Relaxed point defects in ScVO4 (I41/a)

Each is one defect in a periodic cell, named by the atoms that it adds and removes. Nearby atoms may have rearranged, and its site needn't be the most stable one. Unless it was free, the lattice is the bulk crystal's, which may come from another functional.

Zr in place of one V atom (O64Sc16V15Zr, charge +1, atomic moments summing to 1.7 μB), relaxed in r2SCAN:
96
Lattice="-9.7023 0 0 0 -9.7023 0 -4.8512 -4.8512 10.6206" pbc="T T T"
O -6.07 -6.88 0.413
O -1.209 -6.867 0.44
O -3.72 -5.268 0.42
O -5.976 -2.011 0.421
O -8.49 -0.415 0.441
O -3.626 -0.399 0.41
O -8.593 -5.282 0.485
O -1.107 -1.999 0.485
Sc -9.698 -8.492 1.329
Sc -4.847 -8.491 1.327
V -7.31 -6.091 1.334
V -2.449 -6.029 1.317
Sc -9.698 -3.641 1.327
Sc -4.848 -3.641 1.326
V -7.247 -1.249 1.318
V -2.388 -1.189 1.335
O -6.462 -9.71 2.239
O -1.626 -9.62 2.232
O -8.07 -7.361 2.234
O -3.235 -7.27 2.239
O -6.475 -4.851 2.212
O -1.64 -4.748 2.169
O -8.058 -2.529 2.168
O -3.225 -2.427 2.214
O -8.903 -9.676 3.078
O -4.036 -9.613 3.058
O -5.661 -7.366 3.06
O -10.498 -7.302 3.078
O -8.914 -4.846 3.138
O -4.054 -4.762 3.08
O -5.645 -2.514 3.079
O -10.489 -2.429 3.138
V -4.8 -10.927 3.897
V -4.901 -6.051 3.897
V -9.675 -10.894 4.022
Sc -7.246 -8.546 3.973
Sc -2.455 -8.432 3.972
V -9.727 -6.084 4.022
Sc -7.27 -3.657 3.953
Sc -2.433 -3.617 3.955
O -8.393 -11.736 4.844
O -3.55 -11.68 4.83
O -6.153 -5.298 4.828
O -11.011 -5.245 4.846
O -5.978 -10.152 4.87
O -3.72 -6.825 4.868
O -10.861 -10.015 4.972
O -8.54 -6.961 4.968
O -8.247 -9.423 5.647
O -11.157 -7.549 5.648
O -8.465 -4.431 5.747
O -3.568 -4.379 5.747
O -6.136 -2.897 5.746
O -10.94 -2.845 5.745
O -3.544 -9.267 5.763
O -6.156 -7.709 5.762
Sc -7.216 -10.952 6.615
Zr -9.701 -8.491 6.643
V -4.852 -8.49 6.612
Sc -12.191 -6.023 6.621
V -4.853 -3.639 6.631
Sc -12.173 -10.978 6.659
Sc -7.235 -6.001 6.656
V -9.702 -3.636 6.664
O -4.115 -12.064 7.524
O -8.924 -12.029 7.509
O -5.648 -9.73 7.524
O -4.055 -7.253 7.526
O -10.481 -4.946 7.511
O -5.59 -4.92 7.521
O -10.649 -9.946 7.629
O -8.76 -7.031 7.624
O -8.182 -9.645 8.306
O -11.224 -7.333 8.306
O -11.364 -12.215 8.403
O -6.517 -12.039 8.447
O -12.955 -9.801 8.434
O -6.455 -7.181 8.432
O -12.891 -4.943 8.449
O -8.041 -4.763 8.403
Sc -9.758 -10.945 9.303
Sc -4.873 -10.926 9.318
V -12.108 -8.519 9.252
V -7.297 -8.465 9.254
Sc -4.83 -6.057 9.318
Sc -9.645 -6.035 9.302
V -12.14 -13.392 9.377
V -7.265 -13.291 9.379
O -6.06 -9.28 10.135
O -13.343 -7.703 10.135
O -10.824 -14.156 10.216
O -5.972 -14.138 10.193
O -13.428 -12.546 10.194
O -8.58 -12.527 10.216
O -10.891 -9.29 10.199
O -8.514 -7.692 10.198

Zr in place of one V atom (O64Sc16V15Zr, charge +3), loosely relaxed in r2SCAN:
96
Lattice="-9.7023 0 0 0 -9.7023 0 -4.8512 -4.8512 10.6206" pbc="T T T"
O -1.313 -2.188 0.317
O -6.018 -6.911 0.444
O -8.483 -5.255 0.362
O -3.633 -5.277 0.422
O -6.065 -2.061 0.424
O -3.753 -0.451 0.45
O -1.108 -6.943 0.521
O -8.643 -0.453 0.478
Sc -4.875 -8.532 1.314
V -7.298 -6.104 1.304
V -2.401 -6.12 1.318
Sc -9.659 -3.665 1.296
Sc -4.871 -3.676 1.305
V -7.315 -1.243 1.285
V -2.475 -1.231 1.299
Sc -9.718 -8.565 1.383
O -1.628 -9.759 2.209
O -6.528 -9.686 2.171
O -3.19 -7.351 2.216
O -8.18 -7.28 2.214
O -6.457 -4.872 2.197
O -3.22 -2.512 2.19
O -8.087 -2.449 2.231
O -1.49 -5.014 2.332
O -4.08 -9.687 3.025
O -5.656 -7.382 3.037
O -4.032 -4.793 3.045
O -8.854 -4.712 3.038
O -5.62 -2.555 3.06
O -10.515 -2.51 3.067
O -8.943 -9.619 3.247
O -10.512 -7.55 3.453
V -9.767 -5.958 3.818
V -4.789 -11 3.907
V -4.926 -6.037 3.872
V -9.692 -11.017 3.993
Sc -7.101 -8.634 3.96
Sc -2.431 -3.684 3.964
Sc -7.235 -3.642 3.96
Sc -2.67 -8.438 4.059
O -8.417 -11.773 4.82
O -3.495 -11.744 4.808
O -6.024 -10.245 4.802
O -8.506 -6.783 4.832
O -3.738 -6.788 4.829
O -6.16 -5.286 4.83
O -10.902 -5.304 4.873
O -10.843 -10.078 5.034
Zr -9.696 -8.323 5.566
O -8.085 -9.394 5.733
O -3.736 -9.363 5.705
O -10.917 -2.851 5.713
O -6.066 -2.894 5.744
O -6.137 -7.712 5.761
O -8.422 -4.386 5.808
O -3.574 -4.403 5.756
O -11.507 -7.774 5.982
Sc -12.247 -10.987 6.556
Sc -7.203 -10.952 6.601
Sc -7.216 -6.005 6.588
V -4.896 -8.5 6.667
Sc -12.215 -6.071 6.697
V -4.832 -3.659 6.66
V -9.684 -3.596 6.683
O -9.047 -7.316 7.422
O -4.075 -12.041 7.525
O -8.936 -11.944 7.534
O -4.137 -7.213 7.536
O -10.528 -4.868 7.523
O -5.675 -4.907 7.527
O -5.673 -9.753 7.589
O -9.386 -8.659 7.874
O -12.742 -9.688 8.281
O -11.322 -11.982 8.373
O -8.224 -9.442 8.358
O -6.548 -7.179 8.407
O -8.118 -4.907 8.385
O -12.976 -4.846 8.406
O -6.508 -12.069 8.471
O -11.412 -7.16 8.513
V -12.131 -13.282 9.242
V -7.277 -13.389 9.29
Sc -4.833 -10.932 9.29
V -12.112 -8.482 9.339
Sc -9.799 -6.015 9.292
Sc -4.812 -6.048 9.297
Sc -9.672 -11.041 9.443
V -7.155 -8.256 9.545
O -10.793 -9.337 10.11
O -6.063 -14.214 10.196
O -10.927 -14.135 10.161
O -13.376 -12.554 10.172
O -8.528 -12.603 10.225
O -6.039 -9.407 10.227
O -13.458 -7.715 10.192
O -8.621 -7.649 10.174

Zr in place of one V atom (O64Sc16V15Zr, charge +2, atomic moments summing to 0.9 μB), loosely relaxed in r2SCAN:
96
Lattice="-9.7023 0 0 0 -9.7023 0 -4.8512 -4.8512 10.6206" pbc="T T T"
O -6.07 -6.806 0.436
O -8.451 -0.465 0.446
O -3.598 -0.351 0.417
O -1.19 -6.924 0.474
O -8.628 -5.307 0.474
O -3.771 -5.236 0.452
O -5.944 -1.973 0.467
O -1.088 -2.019 0.484
Sc -4.845 -8.473 1.34
V -7.351 -6.087 1.346
V -2.466 -6.064 1.293
Sc -9.696 -3.665 1.334
Sc -4.843 -3.62 1.324
V -2.386 -1.227 1.317
Sc -9.668 -8.551 1.358
V -7.239 -1.279 1.362
O -6.501 -4.807 2.135
O -6.441 -9.688 2.224
O -1.615 -9.676 2.224
O -1.634 -4.856 2.212
O -8.066 -2.575 2.188
O -3.232 -2.455 2.221
O -8.086 -7.367 2.287
O -3.215 -7.284 2.255
O -4.027 -9.646 3.033
O -8.869 -9.764 3.057
O -5.627 -7.383 3.093
O -8.902 -4.896 3.129
O -4.071 -4.782 3.093
O -10.503 -2.512 3.093
O -5.661 -2.549 3.057
O -10.502 -7.447 3.217
V -4.808 -10.969 3.869
V -4.816 -6.103 3.95
V -9.685 -10.977 3.99
Sc -7.218 -8.608 3.963
Sc -2.49 -8.539 3.976
V -9.686 -6.158 4.019
Sc -7.27 -3.723 3.959
Sc -2.419 -3.681 3.961
O -8.465 -11.879 4.847
O -3.579 -11.743 4.822
O -6.022 -10.251 4.802
O -6.112 -5.353 4.828
O -10.913 -10.118 4.877
O -3.571 -6.847 4.864
O -10.936 -5.451 4.943
O -8.564 -7.067 5.042
O -8.165 -9.527 5.604
O -3.752 -9.326 5.712
O -3.527 -4.422 5.735
O -6.118 -2.968 5.749
O -10.995 -2.878 5.693
O -6.071 -7.719 5.831
O -8.41 -4.496 5.769
O -11.278 -7.913 6.055
Sc -12.267 -10.932 6.548
Sc -7.216 -11.053 6.567
Zr -9.326 -8.404 6.641
V -4.804 -3.67 6.617
V -9.66 -3.561 6.569
V -4.873 -8.521 6.743
Sc -12.122 -5.966 6.74
Sc -7.152 -5.93 6.696
O -11.288 -8.982 7.084
O -4.108 -12.069 7.508
O -8.972 -11.947 7.476
O -5.516 -4.946 7.537
O -10.448 -4.727 7.548
O -5.813 -9.763 7.557
O -3.903 -7.284 7.596
O -8.673 -6.916 7.686
O -8.423 -9.543 8.287
O -11.365 -11.866 8.378
O -13.106 -9.783 8.358
O -12.875 -4.805 8.418
O -7.955 -4.693 8.449
O -6.527 -12.046 8.472
O -6.334 -7.231 8.469
O -11.259 -6.942 8.477
V -12.167 -8.398 9.039
V -7.313 -8.438 9.237
V -12.074 -13.219 9.271
Sc -4.891 -10.915 9.312
Sc -4.753 -6.058 9.348
Sc -9.621 -5.929 9.316
Sc -9.676 -10.969 9.39
V -7.201 -13.278 9.465
O -10.908 -9.235 9.847
O -13.33 -7.755 10.144
O -5.878 -14.151 10.209
O -10.814 -14.013 10.153
O -13.358 -12.54 10.2
O -6.173 -9.341 10.16
O -8.451 -7.634 10.227
O -8.542 -12.473 10.288

Zr in place of one V atom (O128Sc32V31Zr, charge -1), relaxed in r2SCAN:
192
Lattice="9.7023 9.7023 0 -9.7023 9.7023 0 0 9.7023 10.6206" pbc="T T T"
O -3.659 4.439 0.434
O -6.043 7.687 0.434
O -1.185 7.672 0.432
O 3.682 7.694 0.44
O 1.122 9.252 0.43
O -1.121 12.578 0.429
O -3.681 14.135 0.439
O 1.184 14.157 0.432
O -1.159 2.828 0.457
O 1.17 4.408 0.478
O -8.544 9.3 0.459
O -3.713 9.283 0.458
O 5.982 9.281 0.456
O -5.981 12.549 0.454
O 3.712 12.546 0.457
O -1.17 17.423 0.478
V -2.411 3.641 1.338
Sc 0.007 6.049 1.328
Sc 4.852 6.064 1.328
V -2.43 8.501 1.318
V 2.401 8.478 1.308
Sc -4.838 10.919 1.328
Sc -0.001 10.914 1.316
Sc 4.838 10.912 1.331
V -7.263 13.315 1.348
V 2.427 13.326 1.318
V -2.399 13.352 1.306
Sc -0.007 15.781 1.328
Sc 4.851 15.764 1.328
V 2.41 18.188 1.337
Sc 0 20.618 1.342
V 7.263 8.516 1.351
O -1.63 4.925 2.199
O 1.637 7.197 2.203
O -3.226 7.253 2.223
O -6.463 9.73 2.224
O 3.196 9.748 2.18
O -1.616 9.754 2.198
O -8.037 12.038 2.228
O -3.194 12.083 2.177
O 1.615 12.075 2.199
O 6.463 12.1 2.225
O -6.481 14.598 2.216
O -1.635 14.635 2.201
O 3.226 14.575 2.222
O -3.221 16.936 2.217
O 1.63 16.906 2.201
O -1.663 19.496 2.228
O 0.804 4.843 3.141
O -0.783 7.219 3.1
O 4.06 7.219 3.101
O -4.025 9.788 3.079
O 0.795 9.75 3.095
O 5.62 9.763 3.104
O 4.024 12.041 3.08
O -5.617 12.071 3.106
O -0.795 12.083 3.096
O 8.911 12.108 3.081
O -4.057 14.615 3.099
O 0.784 14.613 3.098
O 5.645 14.636 3.085
O 4.058 16.896 3.086
O -0.802 16.99 3.142
O 0.793 19.429 3.08
V -4.806 8.476 3.918
V 4.805 13.355 3.918
Sc -2.43 6.085 3.976
V -0.001 8.491 3.984
V 4.847 8.49 3.982
Sc -2.419 10.928 3.977
Sc 2.42 10.903 3.978
Sc 7.26 10.969 4.02
V -4.844 13.346 3.982
V 0.003 13.344 3.984
Sc 2.431 15.747 3.975
Sc -7.276 15.757 3.988
Sc -2.425 15.779 3.988
V 0.03 18.211 4.041
Sc 2.445 20.566 4.02
V -0.028 23.028 4.041
O 3.564 9.27 4.85
O -3.561 12.562 4.846
O 3.562 14.11 4.848
O 8.412 14.214 4.842
O 1.291 17.321 4.842
O 6.141 17.424 4.847
O 1.264 7.691 4.859
O -1.264 9.297 4.856
O 1.265 12.535 4.855
O 6.005 12.58 4.855
O -6.117 14.137 4.86
O -1.262 14.141 4.86
O -3.583 17.397 4.859
O 3.697 18.954 4.857
O -1.19 19.081 4.95
O 1.191 22.156 4.95
O 1.45 19.687 5.658
O -1.45 21.549 5.659
O -1.273 6.889 5.765
O -3.554 10.146 5.771
O 1.257 10.112 5.757
O -6.083 11.718 5.758
O -1.258 11.718 5.758
O 3.553 11.684 5.773
O 1.272 14.942 5.763
O -8.444 14.964 5.757
O -3.563 14.976 5.754
O 6.109 15.01 5.756
O 3.595 16.523 5.756
O -6.14 16.557 5.757
O -1.26 16.57 5.758
O -3.619 19.814 5.756
V -0.004 6.08 6.631
Sc -2.429 8.498 6.641
Sc 2.416 8.488 6.638
V -4.834 10.917 6.646
V -0.001 10.914 6.638
V 4.833 10.91 6.645
Sc -2.417 13.342 6.637
Sc 2.428 13.332 6.64
Sc 7.252 13.36 6.599
V 0.002 15.749 6.63
V -4.852 15.764 6.613
Sc 2.45 18.174 6.6
Zr -0.002 20.615 6.638
Sc -7.258 13.367 6.68
V 4.852 15.766 6.66
Sc -2.446 18.166 6.679
O -0.803 9.657 7.521
O -4.026 12.186 7.514
O 0.803 12.172 7.519
O -5.608 14.509 7.521
O -0.768 14.468 7.505
O 4.063 14.478 7.521
O -4.097 17.02 7.519
O 0.8 16.998 7.52
O -8.935 17.064 7.505
O 5.64 17.053 7.521
O -5.676 19.345 7.515
O 4.048 19.358 7.52
O -4.048 21.874 7.518
O -0.802 24.235 7.52
O -0.934 19.168 7.621
O 0.931 22.066 7.62
O 1.534 19.426 8.327
O -1.536 21.807 8.328
O 1.62 9.651 8.424
O -1.619 12.18 8.422
O 3.226 12.179 8.417
O -3.193 14.476 8.429
O 1.649 14.479 8.431
O 6.484 14.5 8.419
O -1.666 16.92 8.422
O 3.219 17.035 8.419
O -6.51 17.057 8.429
O 8.055 17.056 8.431
O -3.299 19.322 8.434
O 6.478 19.356 8.42
O 3.296 21.907 8.436
O 1.665 24.315 8.422
V -2.408 20.584 9.233
V 2.405 20.646 9.236
V -2.425 10.919 9.296
Sc -4.832 13.344 9.301
Sc 0.015 13.334 9.298
V 2.43 15.763 9.298
V 7.274 15.773 9.298
Sc -4.872 18.186 9.303
Sc -0.056 18.172 9.259
Sc 4.84 18.194 9.29
Sc 9.689 18.199 9.3
V -7.274 20.617 9.295
Sc -4.837 23.041 9.288
Sc 0.054 23.06 9.258
V -2.439 15.718 9.36
V -7.262 15.814 9.36
O 3.625 19.815 10.135
O -3.627 21.417 10.133
O 1.168 11.711 10.183
O -1.124 14.938 10.196
O 3.701 14.973 10.177
O 1.154 16.535 10.175
O -3.721 16.559 10.192
O 6.003 16.56 10.179
O -6.005 19.833 10.179
O -1.193 19.823 10.198
O 8.536 19.824 10.183
O 1.19 21.41 10.198
O 6.006 21.402 10.18
O -1.153 24.701 10.174
O 3.722 24.674 10.191
O 1.127 26.297 10.199

Zr in place of one V atom (O128Sc32V31Zr, atomic moments summing to 0.9 μB), relaxed in r2SCAN:
192
Lattice="9.7023 9.7023 0 -9.7023 9.7023 0 0 9.7023 10.6206" pbc="T T T"
O -3.66 4.439 0.43
O -6.043 7.688 0.431
O -1.184 7.671 0.434
O 3.681 7.695 0.436
O -3.707 9.286 0.445
O 1.13 9.258 0.424
O 3.704 12.543 0.443
O -1.129 12.574 0.424
O -3.681 14.134 0.436
O 1.183 14.161 0.436
O -1.163 2.827 0.456
O 1.171 4.407 0.473
O -8.542 9.303 0.459
O 5.982 9.282 0.453
O -5.983 12.55 0.45
O -1.172 17.426 0.474
V -2.412 3.641 1.336
Sc 0.007 6.045 1.332
Sc -4.852 6.063 1.328
Sc 4.851 6.064 1.327
V -2.431 8.501 1.317
V 2.405 8.479 1.309
V 7.262 8.517 1.35
Sc -4.843 10.919 1.331
Sc -0.001 10.915 1.322
Sc 4.842 10.913 1.333
V -7.263 13.316 1.347
V 2.428 13.327 1.316
V -2.404 13.353 1.309
Sc -0.009 15.787 1.333
V 2.411 18.189 1.336
Sc -0.001 20.619 1.343
O -1.632 4.924 2.201
O 1.635 7.202 2.203
O -3.228 7.256 2.22
O -6.463 9.73 2.223
O 3.197 9.749 2.179
O -1.615 9.753 2.193
O -8.038 12.042 2.232
O -3.196 12.082 2.177
O 1.614 12.077 2.193
O 6.462 12.101 2.224
O -6.481 14.601 2.211
O -1.634 14.631 2.203
O 3.228 14.572 2.22
O -3.221 16.934 2.212
O 1.631 16.909 2.203
O -1.662 19.494 2.232
O 0.804 4.847 3.136
O -0.783 7.218 3.1
O 4.059 7.222 3.095
O -4.021 9.785 3.072
O 0.795 9.753 3.09
O 5.619 9.762 3.098
O 4.02 12.044 3.073
O -5.617 12.072 3.099
O -0.794 12.081 3.092
O 8.909 12.106 3.082
O -4.057 14.612 3.093
O 0.784 14.615 3.099
O 5.645 14.637 3.082
O 4.058 16.897 3.083
O -0.803 16.988 3.137
O 0.794 19.433 3.082
V -4.802 8.475 3.915
V 4.802 13.356 3.914
Sc -2.43 6.087 3.97
Sc 2.426 6.063 3.977
V 0.001 8.491 3.98
V 4.845 8.492 3.977
Sc -2.415 10.926 3.974
Sc 2.417 10.905 3.975
Sc 7.258 10.965 4.012
V -4.842 13.343 3.977
V 0.001 13.343 3.98
Sc 2.432 15.745 3.97
Sc -2.424 15.77 3.978
V 0.032 18.206 4.033
Sc 2.447 20.571 4.013
V -0.03 23.034 4.035
O 3.564 9.271 4.848
O -3.561 12.561 4.846
O 3.56 14.108 4.847
O 8.411 14.21 4.84
O 1.293 17.326 4.838
O -3.583 17.391 4.85
O 6.145 17.426 4.846
O 1.265 7.698 4.859
O -1.262 9.291 4.856
O 1.264 12.541 4.854
O 5.998 12.576 4.856
O -6.117 14.144 4.851
O -1.262 14.135 4.861
O 3.706 18.959 4.858
O -1.179 19.075 4.963
O 1.179 22.163 4.964
O -6.085 11.727 5.745
O 1.459 19.699 5.663
O -3.618 19.806 5.743
O -1.458 21.538 5.664
O -1.264 6.877 5.772
O -3.552 10.147 5.771
O 1.259 10.117 5.755
O -1.26 11.713 5.757
O 3.551 11.683 5.773
O -8.44 14.976 5.751
O -3.566 14.975 5.752
O 1.265 14.955 5.77
O 6.111 15.012 5.751
O 3.593 16.521 5.751
O -6.138 16.558 5.755
O -1.263 16.558 5.752
V 0.008 6.084 6.64
Sc -2.425 8.501 6.64
Sc 2.421 8.496 6.634
V -4.843 10.912 6.633
V -0.001 10.914 6.639
V 4.841 10.914 6.634
Sc -2.422 13.334 6.634
Sc 2.424 13.33 6.639
Sc -7.234 13.399 6.639
Sc 7.248 13.364 6.591
V -0.007 15.746 6.639
V -4.852 15.765 6.61
Sc -2.468 18.135 6.639
Sc 2.454 18.169 6.591
Zr -0.001 20.616 6.621
V 4.852 15.766 6.655
O -0.798 9.655 7.524
O -4.058 12.18 7.522
O 0.798 12.175 7.522
O -5.607 14.506 7.518
O -0.775 14.463 7.506
O 4.066 14.48 7.521
O -4.098 17.024 7.517
O 0.783 17.024 7.523
O -8.927 17.07 7.507
O 5.637 17.052 7.521
O -5.647 19.35 7.523
O 4.037 19.364 7.522
O -4.037 21.868 7.521
O -0.783 24.211 7.524
O -0.935 19.154 7.619
O 0.934 22.083 7.62
O 1.515 19.431 8.329
O -1.515 21.805 8.329
O 1.632 9.657 8.42
O -1.632 12.176 8.418
O 3.224 12.184 8.416
O -3.2 14.471 8.429
O 1.642 14.492 8.422
O 6.495 14.495 8.416
O -1.67 16.91 8.419
O 3.207 17.04 8.415
O 8.062 17.044 8.423
O -6.504 17.062 8.429
O -3.251 19.326 8.409
O 6.48 19.351 8.418
O 3.246 21.905 8.41
O 1.668 24.327 8.42
V -2.401 20.6 9.242
V 2.398 20.632 9.247
Sc -4.836 13.349 9.308
Sc 0.011 13.328 9.301
V 2.429 15.764 9.3
V 7.274 15.773 9.299
Sc -0.051 18.145 9.293
Sc -4.869 18.182 9.311
Sc 4.844 18.193 9.289
Sc 9.692 18.207 9.304
V -7.27 20.621 9.298
V 7.272 20.618 9.299
Sc -4.842 23.044 9.287
Sc 0.047 23.091 9.294
V -2.442 15.712 9.361
V -7.26 15.822 9.363
O 3.629 19.817 10.135
O -3.63 21.416 10.133
O 1.168 11.71 10.185
O -1.126 14.936 10.198
O 3.702 14.975 10.172
O 1.152 16.534 10.181
O -3.723 16.56 10.191
O 6.002 16.559 10.174
O -5.999 19.834 10.177
O -1.182 19.82 10.187
O 8.536 19.826 10.184
O 1.178 21.417 10.188
O 5.998 21.403 10.178
O -1.152 24.705 10.181
O 3.722 24.675 10.191
O 1.127 26.302 10.201
